Relaxed surfaces of ZnMg2 (P63/mmc)

Miller indices refer to the conventional cell with roughly a = 3.0 Å, c = 14.4 Å. A slab's termination, or an adsorbate's site, needn't be the most stable one. Unless it was free, the lattice is the bulk crystal's, which may come from another functional.

A (0001) slab (4 Mg and 2 Zn atoms), relaxed in r2SCAN:
6
Lattice="3.1282 0 0 -1.5641 2.7091 0 0 0 25.5941" pbc="T T F"
Mg 1.564 0.903 7.07
Zn 0 1.806 9.276
Mg 1.564 0.903 11.465
Mg 0 1.806 14.129
Zn 1.564 0.903 16.318
Mg 0 1.806 18.524
